Relaxed structures: amorphous Ge43Te39Se18

A learned potential made each cell by melting and quenching, and DFT then relaxed it at 0 K.

A cell of the glass, with its volume free (43 Ge, 18 Se and 39 Te atoms), relaxed in r2SCAN+rVV10:
100
Lattice="14.5388 0 0 0 14.5388 0 0 0 14.5388" pbc="T T T"
Te 5.36 1.788 0.021
Ge 10.115 7.313 0.338
Te 9.112 1.739 0.421
Ge 11.788 13.352 0.52
Se 0.869 3.662 0.731
Te 3.632 5.912 0.685
Se 12.227 5.965 0.674
Se 6.609 8.964 0.935
Ge 5.257 11.403 1.028
Ge 1.805 1.428 1.289
Te 13.482 11.576 1.348
Te 0.58 8.336 1.568
Te 7.8 12.513 1.683
Ge 10.842 0.581 1.945
Se 10.556 9.303 2.018
Ge 12.425 2.507 2.128
Se 9.028 6.05 2.311
Se 4.289 13.706 2.477
Te 14.281 0.563 2.697
Ge 3.754 1.607 3.006
Ge 6.002 5.436 3.092
Ge 12.97 7.452 3.064
Ge 5.913 8.067 3.147
Te 7.171 2.03 3.412
Ge 11.895 11.093 3.439
Ge 6.452 14.011 3.441
Ge 9.433 7.953 3.643
Te 3.889 9.688 3.68
Se 10.075 13.967 3.918
Te 14.367 5.248 4.09
Ge 1.993 6.949 4.327
Se 11.484 3.078 4.371
Te 3.639 4.694 4.416
Se 7.574 9.151 4.483
Te 13.872 9.656 4.709
Ge 1.995 12.58 4.826
Ge 0.266 1.944 5.145
Se 7.339 5.42 5.271
Te 2.602 0.588 5.425
Ge 11.172 0.959 5.368
Ge 4.312 11.623 5.535
Te 10.84 7.092 5.715
Te 6.68 12.849 5.729
Ge 7.281 3.02 5.86
Te 13.355 14.444 6.294
Ge 14.512 5.406 6.717
Ge 12.165 9.209 6.668
Ge 9.537 3.593 6.802
Se 10.855 11.195 6.891
Te 1.554 7.453 7.036
Ge 3.757 4.811 7.139
Te 0.887 11.654 7.145
Te 5.083 2.251 7.239
Te 4.358 9.52 7.224
Se 9.916 1.101 7.459
Ge 6.449 6.499 7.611
Te 1.41 3.484 7.663
Te 12.328 4.545 8.031
Te 8.302 8.566 7.966
Ge 12.194 1.282 8.666
Te 8.167 4.641 8.955
Te 13.29 8.655 8.976
Ge 10.274 6.472 9.121
Te 4.557 13.009 9.082
Ge 1.961 12.731 9.204
Ge 10.71 11.163 9.323
Te 1.353 0.647 9.831
Ge 4.869 9.828 9.791
Te 8.341 12.32 9.77
Te 12.57 13.134 9.846
Te 5.865 2.388 9.917
Ge 7.322 9.911 9.939
Te 4.702 7.179 10.143
Ge 13.527 5.518 10.382
Ge 3.904 0.641 10.486
Ge 11.082 8.823 10.547
Te 10.225 1.868 11.021
Te 1.258 11.306 11.296
Se 13.851 3.138 11.533
Te 3.073 3.761 11.584
Te 11.075 5.747 11.682
Ge 3.686 10.717 11.85
Ge 11.349 14.236 11.874
Se 7.957 8.955 12.08
Ge 6.259 7.284 12.188
Se 0.691 6.567 12.604
Te 7.147 4.932 12.824
Ge 11.663 3.26 12.931
Te 12.335 9.517 12.921
Te 5.456 12.485 12.866
Ge 3.936 0.209 12.989
Ge 0.924 4.204 12.985
Te 9.984 12.434 13.246
Se 12.968 0.27 13.507
Ge 4.76 4.16 13.576
Se 3.094 9.361 13.749
Ge 7.853 14.153 13.988
Se 1.805 14.388 13.971
Ge 13.641 7.554 14.111
Ge 4.918 7.894 14.144

A cell of the glass, with its volume free (43 Ge, 18 Se and 39 Te atoms), relaxed in r2SCAN+rVV10:
100
Lattice="14.343 0 0 0 14.343 0 0 0 14.343" pbc="T T T"
Te 7.036 5.597 0.267
Te 4.263 12.177 0.429
Te 10.945 3.937 0.49
Ge 3.993 9.53 0.647
Te 13.794 4.422 0.765
Te 2.033 0.878 1.002
Te 2.672 5.18 1.194
Ge 9.923 6.719 1.249
Ge 2.075 7.839 1.185
Ge 9.25 0.249 1.384
Te 0.298 11.233 1.746
Ge 5.969 1.247 1.985
Se 12.364 7.453 1.963
Se 8.942 9.059 2.09
Te 8.097 12.377 2.054
Te 11.734 0.068 2.227
Se 8.175 2.115 2.441
Se 5.374 9.601 2.679
Ge 11.214 9.891 2.653
Ge 5.606 13.146 2.709
Se 4.598 2.871 3.097
Te 5.736 7.128 3.104
Ge 0.567 0.12 3.164
Se 1.692 7.81 3.524
Se 9.519 5.687 3.617
Ge 10.75 12.41 3.841
Ge 12.218 3.058 4.012
Ge 2.307 10.177 4.063
Ge 11.617 6.812 4.156
Ge 8.395 8.008 4.372
Te 0.397 2.321 4.701
Te 2.722 13.786 4.713
Ge 4.457 1.437 5.004
Te 13.27 12.584 5.159
Se 6.473 0.263 5.336
Ge 5.36 12.282 5.316
Te 10.911 8.888 5.49
Ge 7.192 4.124 5.583
Ge 4.812 7.048 5.586
Te 3.016 5.124 5.708
Te 12.856 5.187 5.784
Te 7.671 10.854 5.789
Te 0.222 10.254 5.865
Te 9.707 13.92 5.923
Ge 11.055 1.84 5.98
Te 3.681 9.235 6.32
Ge 0.66 0.163 6.805
Te 4.692 3.275 6.938
Ge 10.41 5.888 7.012
Te 6.903 6.417 7.031
Te 9.254 3.326 7.344
Ge 11.861 12.893 7.703
Te 12.662 1.146 8.031
Te 4.256 11.979 7.986
Ge 7.552 10.968 8.382
Se 2.244 1.453 8.533
Ge 12.926 8.302 8.577
Se 9.832 9.969 8.741
Te 0.365 12.355 8.673
Se 0.612 4.652 8.917
Te 6.402 1.026 9.202
Ge 4.01 14.25 9.205
Se 11.399 6.417 9.283
Ge 9.072 7.617 9.621
Te 2.976 7.878 9.641
Se 6.455 9.222 9.587
Ge 0.45 6.973 9.728
Ge 7.635 13.097 9.77
Te 10.196 13.558 10.204
Ge 2.639 10.703 10.274
Ge 0.917 14.307 10.437
Te 12.883 9.94 10.842
Ge 10.387 10.966 10.895
Ge 14.313 3.971 11.096
Te 8.616 3.764 11.23
Ge 5.069 10.45 11.171
Se 12.209 2.759 11.307
Se 3.127 13.624 11.351
Te 4.407 4.883 11.459
Ge 7.125 6.025 11.909
Se 1.572 2.552 12.107
Te 6.564 12.464 12.072
Ge 10.986 4.848 12.202
Te 14.272 6.299 12.265
Ge 3.144 7.19 12.272
Te 9.526 7.755 12.343
Te 13.43 13.414 12.346
Se 2.02 10.128 12.801
Te 5.54 8.577 13.029
Ge 8.984 10.409 12.962
Ge 12.305 8.718 13.271
Se 9.075 0.438 13.379
Ge 12.184 1.202 13.449
Te 5.461 1.837 13.754
Ge 8.235 2.798 13.78
Ge 0.137 2.103 14.002
Ge 4.729 4.402 13.989
Ge 1.526 12.628 14.068
Te 11.316 11.1 14.25
Ge 0.316 9.245 14.307

A cell of the glass, with its volume free (43 Ge, 18 Se and 39 Te atoms), relaxed in r2SCAN+rVV10:
100
Lattice="14.4503 0 0 0 14.4503 0 0 0 14.4503" pbc="T T T"
Ge 5.27 6.965 0.07
Te 11.488 5.671 0.196
Te 3.805 9.229 0.477
Ge 9.92 2.521 0.607
Te 3.599 2.569 1.023
Te 0.266 7.888 1.127
Te 8.541 0.295 1.208
Ge 1.989 4.509 1.706
Te 7.641 7.507 1.679
Te 12.194 1.747 1.865
Ge 1.94 12.128 2.168
Ge 12.331 4.272 2.293
Te 12.261 10.299 2.267
Ge 5.925 13.088 2.295
Ge 5.822 9.863 2.374
Ge 8.026 4.214 2.669
Te 3.759 6.141 2.695
Ge 2.331 8.483 2.828
Te 11.719 12.94 2.849
Ge 7.836 1.718 3.271
Te 1.449 0.179 3.367
Ge 10.482 7.465 3.428
Se 4.086 11.765 3.418
Te 0.165 4.482 3.585
Te 5.291 0.952 3.673
Te 7.9 11.659 3.691
Te 10.393 4.658 4.038
Ge 7.063 7.263 4.222
Ge 13.793 13.45 4.391
Se 5.205 8.691 4.525
Te 12.765 7.605 4.86
Te 6.876 4.79 5.083
Se 8.969 0.752 5.273
Se 9.006 8.156 5.31
Se 0.327 11.531 5.32
Se 3.103 3.412 5.442
Te 1.586 7.401 5.514
Ge 7.479 13.244 5.645
Ge 3.881 5.886 5.678
Ge 2.55 13.012 5.734
Ge 5.161 14.001 5.948
Ge 0.742 2.204 6.012
Se 12.747 0.378 6.053
Te 11.183 11.181 6.544
Ge 12.673 9.025 7.038
Ge 8.098 2.223 7.175
Ge 9.924 5.977 7.185
Te 4.037 10.967 7.417
Ge 2.433 8.85 7.486
Se 5.765 1.246 7.58
Te 0.552 4.476 7.585
Te 1.97 0.5 7.842
Ge 3.609 2.753 7.813
Ge 12.884 13.062 7.813
Ge 9.126 10.01 7.927
Se 7.914 12.509 7.913
Te 6.341 8.108 8.079
Se 10.984 7.868 8.49
Ge 8.969 0.2 8.601
Te 3.843 6.897 8.665
Te 10.822 3.644 8.763
Te 0.255 9.46 8.844
Ge 7.921 6.135 8.861
Ge 13.344 4.02 9.448
Se 6.467 4.245 9.403
Se 11.22 14.224 9.358
Ge 3.09 12.158 9.737
Te 9.685 10.79 10.523
Se 14.161 2.074 10.554
Se 5.434 12.378 10.719
Te 13.482 6.155 10.955
Te 7.898 0.616 11.061
Ge 7.859 3.282 11.135
Te 3.48 1.563 11.23
Ge 10.878 8.307 11.196
Te 2.553 9.822 11.184
Ge 12.156 12.175 11.199
Ge 10.244 4.185 11.387
Te 8.645 6.673 11.378
Se 0.474 13.156 11.392
Te 6.241 8.494 12.031
Te 13.359 9.679 12.33
Ge 5.559 14.262 12.383
Te 2.95 5.776 12.466
Te 10.851 1.659 12.623
Ge 13.332 2.471 12.742
Ge 8.193 10.138 12.681
Ge 4.838 10.79 12.718
Ge 1.745 0.176 12.797
Ge 1.087 11.262 12.977
Ge 4.065 3.441 13.061
Ge 13.513 4.901 13.217
Te 6.649 3.661 13.453
Se 11.213 12.779 13.455
Se 9.925 8.934 13.861
Te 7.037 11.959 14.08
Ge 11.718 10.593 14.156
Se 0.234 1.268 14.309
Ge 1.073 5.785 14.308
Te 3.347 13.137 14.293

A cell of the glass, with its volume free (43 Ge, 18 Se and 39 Te atoms), relaxed in r2SCAN+rVV10:
100
Lattice="14.4441 0 0 0 14.4441 0 0 0 14.4441" pbc="T T T"
Te 13.101 1.949 0.294
Se 8.894 2.585 0.542
Ge 0.295 10.033 0.634
Te 2.721 1.206 0.722
Ge 14.42 6.267 0.833
Te 12.259 8.934 1.106
Se 5.953 12.672 1.187
Se 8.045 6.702 1.318
Ge 8.318 12.881 1.406
Te 8.94 10.365 1.53
Ge 1.985 3.491 1.628
Ge 10.969 2.437 1.784
Ge 4.17 6.535 1.905
Ge 8.548 4.478 1.994
Se 12.227 13.254 2.244
Te 1.979 11.853 2.308
Ge 6.174 10.453 2.357
Ge 6.463 1.191 2.541
Se 10.787 4.612 2.828
Te 1.956 7.85 2.761
Te 14.188 4.164 2.891
Ge 2.645 14.277 2.973
Ge 11.194 10.374 3.229
Ge 11.03 0.501 3.417
Se 3.38 3.991 3.529
Ge 3.996 9.668 3.823
Te 8.519 14.041 3.765
Te 6.883 3.584 3.869
Ge 14.179 12.645 3.932
Se 0.746 0.511 4.244
Ge 1.689 5.575 4.167
Te 9.921 8.05 4.163
Te 5.466 7.389 4.377
Te 4.785 0.128 4.525
Se 13.553 8.963 5.035
Te 6.421 11.323 4.998
Ge 9.161 2.826 5.244
Se 11.949 0.865 5.556
Ge 8.461 9.835 5.633
Ge 2.793 1.395 6.161
Ge 11.669 7.952 6.22
Te 2.915 10.228 6.34
Te 10.365 11.486 6.349
Te 12.631 5.511 6.377
Te 8.735 5.168 6.634
Te 1.904 6.249 6.655
Se 8.118 1.233 6.785
Ge 4.205 7.734 6.79
Ge 0.387 9.733 6.925
Te 4.671 3.074 7.309
Te 13.862 12.214 7.341
Se 0.693 2.754 7.41
Ge 10.276 0.296 7.474
Se 8.14 8.625 7.621
Se 3.177 13.937 7.914
Ge 10.873 4.671 8.092
Ge 6.364 5.364 8.093
Ge 10.486 9.357 8.103
Ge 2.511 4.124 8.619
Te 7.252 12.431 8.727
Ge 11.363 2.324 8.805
Te 0.031 8.204 9.017
Ge 1.169 13.2 9.01
Ge 13.787 2.446 9.329
Ge 4.816 0.604 9.673
Ge 12.747 10.305 9.732
Te 4.651 9.353 9.878
Ge 8.974 14.121 9.93
Te 7.283 3.668 10.02
Te 10.477 6.39 10.028
Ge 6.259 7.216 10.066
Se 2.102 11.43 10.309
Ge 9.439 10.303 10.552
Te 0.008 0.312 10.726
Ge 5.936 11.416 10.691
Te 10.97 12.5 10.702
Se 4.193 6.166 10.931
Te 3.131 2.28 11.061
Te 0.022 4.274 11.131
Te 10.611 2.256 11.324
Ge 5.053 4.026 11.427
Ge 12.891 6.972 11.492
Ge 0.086 10.645 11.517
Te 4.144 13.171 11.739
Se 11.492 9.245 11.826
Ge 9.013 4.932 11.866
Se 7.786 7.312 12.099
Ge 8.105 13.602 12.228
Ge 12.488 3.573 12.725
Te 7.587 10.98 12.664
Te 6.016 0.576 12.895
Te 0.969 8.513 12.863
Te 13.954 12.226 13.612
Te 11.872 5.868 13.828
Ge 11.433 11.015 13.762
Te 5.738 4.106 13.961
Ge 6.446 6.626 13.961
Te 9.924 14.005 14.071
Se 1.945 5.021 14.272
Te 4.698 8.434 14.418

A cell of the glass, with its volume free (43 Ge, 18 Se and 39 Te atoms), relaxed in r2SCAN+rVV10:
100
Lattice="14.4643 0 0 0 14.4643 0 0 0 14.4643" pbc="T T T"
Ge 6.305 7.861 0.087
Ge 9.289 5.399 0.156
Te 8.767 1.788 0.336
Ge 1.602 3.116 0.318
Te 0.657 9.728 0.77
Se 6.723 10.427 0.859
Te 12.16 13.569 0.988
Te 4.949 0.559 1.097
Ge 3.38 10.06 1.322
Te 12.058 5.837 1.735
Te 10.889 9.911 1.717
Ge 0.449 12.546 1.788
Te 1.143 5.364 1.987
Ge 3.624 6.166 1.992
Ge 7.267 0.895 2.288
Te 5.451 4.319 2.281
Ge 12.303 1.411 2.527
Te 8.205 6.922 2.466
Ge 8.316 9.664 2.534
Se 8.359 13.242 2.646
Ge 3.587 2.314 2.652
Te 3.18 12.356 2.899
Ge 10.734 7.602 3.024
Te 0.547 0.921 3.074
Te 4.131 8.324 3.533
Te 9.565 3.686 3.82
Se 13.941 11.739 4.249
Ge 1.344 3.292 4.359
Ge 7.606 2.166 4.462
Se 11.55 0.124 4.601
Se 4.28 1.005 4.715
Te 0.015 7.627 4.83
Ge 1.815 11.397 4.891
Ge 8.257 12.832 4.976
Te 13.101 4.064 5.096
Ge 2.187 8.949 5.211
Ge 8.381 9.429 5.19
Ge 13.927 14.108 5.348
Se 10.856 7.832 5.401
Se 9.981 11.297 5.47
Ge 5.436 2.884 5.556
Te 6.122 11.353 5.55
Ge 10.934 2.317 5.787
Te 3.873 4.975 5.834
Ge 12.82 9.411 5.981
Te 8.297 0.523 6.429
Se 1.515 2.032 6.779
Te 2.506 12.753 6.947
Ge 6.263 6.901 7.266
Ge 14.104 3.408 7.389
Te 3.372 8.53 7.47
Te 8.391 4.816 7.633
Se 5.375 2.121 7.904
Ge 3.01 3.673 8.116
Ge 6.821 10.746 8.072
Se 7.817 8.601 8.284
Te 12.716 12.812 8.36
Te 12.114 2.435 8.772
Te 0.677 5.357 8.775
Te 13.995 8.898 8.763
Ge 2.375 10.727 8.761
Se 11.007 6.851 8.903
Te 8.954 11.974 8.875
Ge 5.274 13.879 9.161
Ge 6.636 3.665 9.255
Te 5.174 5.899 9.684
Ge 13.348 0.401 9.849
Te 4.887 11.21 9.834
Ge 9.268 5.7 9.988
Se 9.014 0.843 10.123
Te 1.391 1.001 10.129
Ge 13.188 10.976 10.152
Ge 7.463 13.482 10.375
Ge 12.405 7.761 10.583
Ge 0.142 3.68 10.986
Ge 7.932 2.63 11.248
Ge 7.265 6.564 11.268
Te 2.078 8.183 11.316
Te 4.65 0.849 11.387
Se 9.975 3.966 11.431
Te 11.316 9.9 11.659
Se 0.283 11.923 11.767
Ge 2.605 13.613 11.805
Se 12.132 14.422 11.86
Te 6.318 8.894 12.022
Te 13.055 5.861 12.269
Te 2.425 4.353 12.379
Se 7.154 12.842 12.704
Ge 1.651 10.225 12.816
Ge 8.248 10.679 13.233
Te 3.93 11.472 13.189
Ge 1.187 6.604 13.332
Se 9.655 7.461 13.285
Ge 6.535 2.256 13.391
Te 6.701 5.12 13.393
Ge 13.497 0.508 13.719
Te 1.591 14.415 14.141
Ge 11.897 7.896 14.225
Te 13.367 3.05 14.267
Se 3.823 7.349 14.404

A cell of the glass, with its volume free (43 Ge, 18 Se and 39 Te atoms), relaxed in r2SCAN+rVV10:
100
Lattice="14.5184 0 0 0 14.5184 0 0 0 14.5184" pbc="T T T"
Te 7.019 1.374 0.078
Te 0.308 8.677 0.122
Ge 10.441 12.58 0.151
Ge 0.508 3.518 0.387
Te 12.649 4.775 0.492
Te 4.211 10.674 0.742
Ge 13.974 12.574 1.069
Ge 13.057 0.398 1.158
Ge 6.974 3.718 1.288
Te 9.579 7.055 1.289
Te 12.011 10.93 1.513
Te 10.454 0.288 1.554
Ge 13.971 6.7 1.6
Se 1.592 5.622 1.895
Ge 5.479 0.217 2.122
Te 5.361 7.61 2.225
Se 4.776 3.672 2.364
Ge 5.922 12.211 2.412
Te 0.199 1.849 2.583
Ge 7.826 8.239 2.84
Se 1.109 12.694 2.773
Ge 2.736 10.927 2.939
Te 8.83 3.558 3.102
Te 8.175 10.809 3.125
Te 12.659 7.526 3.668
Se 2.167 8.803 3.726
Ge 5.122 5.551 3.811
Te 7.247 0.051 4.162
Te 3.218 1.561 4.325
Se 4.39 11.989 4.301
Ge 14.392 9.525 4.423
Ge 7.347 4.941 4.693
Te 14.024 3.986 4.921
Se 13.155 0.093 5.043
Te 8.624 7.187 5.158
Ge 5.587 1.458 5.612
Te 3.423 6.033 5.671
Te 11.83 11.017 5.999
Ge 2.37 0.034 6.36
Te 1.511 12.062 6.395
Ge 2.126 3.66 6.523
Ge 13.464 1.909 6.586
Ge 13.535 12.875 6.628
Te 6.809 3.518 6.8
Ge 13.839 5.757 6.935
Te 0.372 8.222 6.856
Ge 6.588 8.271 6.991
Te 9.631 0.377 7.115
Se 10.178 4.252 7.326
Te 7.882 10.641 7.518
Se 10.648 8.037 7.719
Te 4.631 0.198 7.789
Se 0.929 1.29 7.837
Ge 12.66 9.325 7.792
Ge 11.29 2.183 7.959
Ge 11.674 5.941 8.043
Te 3.93 9.433 7.96
Ge 5.488 11.633 8.492
Ge 10.627 12.996 8.715
Ge 4.137 2.856 8.763
Te 0.514 4.486 8.788
Se 13.033 13.515 8.833
Se 7.427 6.815 8.866
Ge 1.839 10.573 9.425
Te 3.947 5.938 9.594
Ge 9.575 10.63 9.712
Se 6.232 2.591 10.013
Se 12.966 10.096 9.997
Te 2.642 13.133 10.013
Te 11.549 2.245 10.542
Se 12.066 5.862 10.458
Ge 4.865 8.408 10.498
Ge 1.117 7.287 10.58
Ge 8.321 8.257 10.637
Se 2.569 2.353 10.786
Ge 10.424 14.38 10.754
Ge 6.324 4.925 10.99
Se 5.869 11.268 11.057
Ge 13.293 8.028 11.312
Se 8.132 14.406 11.387
Ge 8.222 11.979 11.471
Ge 2.927 4.567 11.56
Ge 10.021 6.686 11.609
Te 2.609 9.271 11.805
Ge 4.649 13.33 11.753
Ge 0.997 0.293 12.377
Te 11.676 12.685 12.38
Se 0.983 5.623 12.482
Ge 4.835 1.665 12.556
Te 9.096 4.411 12.627
Te 6.698 7.821 12.85
Te 11.467 8.153 13.241
Te 0.597 12.146 13.235
Te 13.32 1.564 13.391
Te 4.702 4.344 13.391
Ge 3.212 12.61 13.69
Te 8.186 11.376 14.087
Ge 7.725 5.832 14.374
Ge 2.375 6.94 14.352
Te 2.835 0.646 14.454
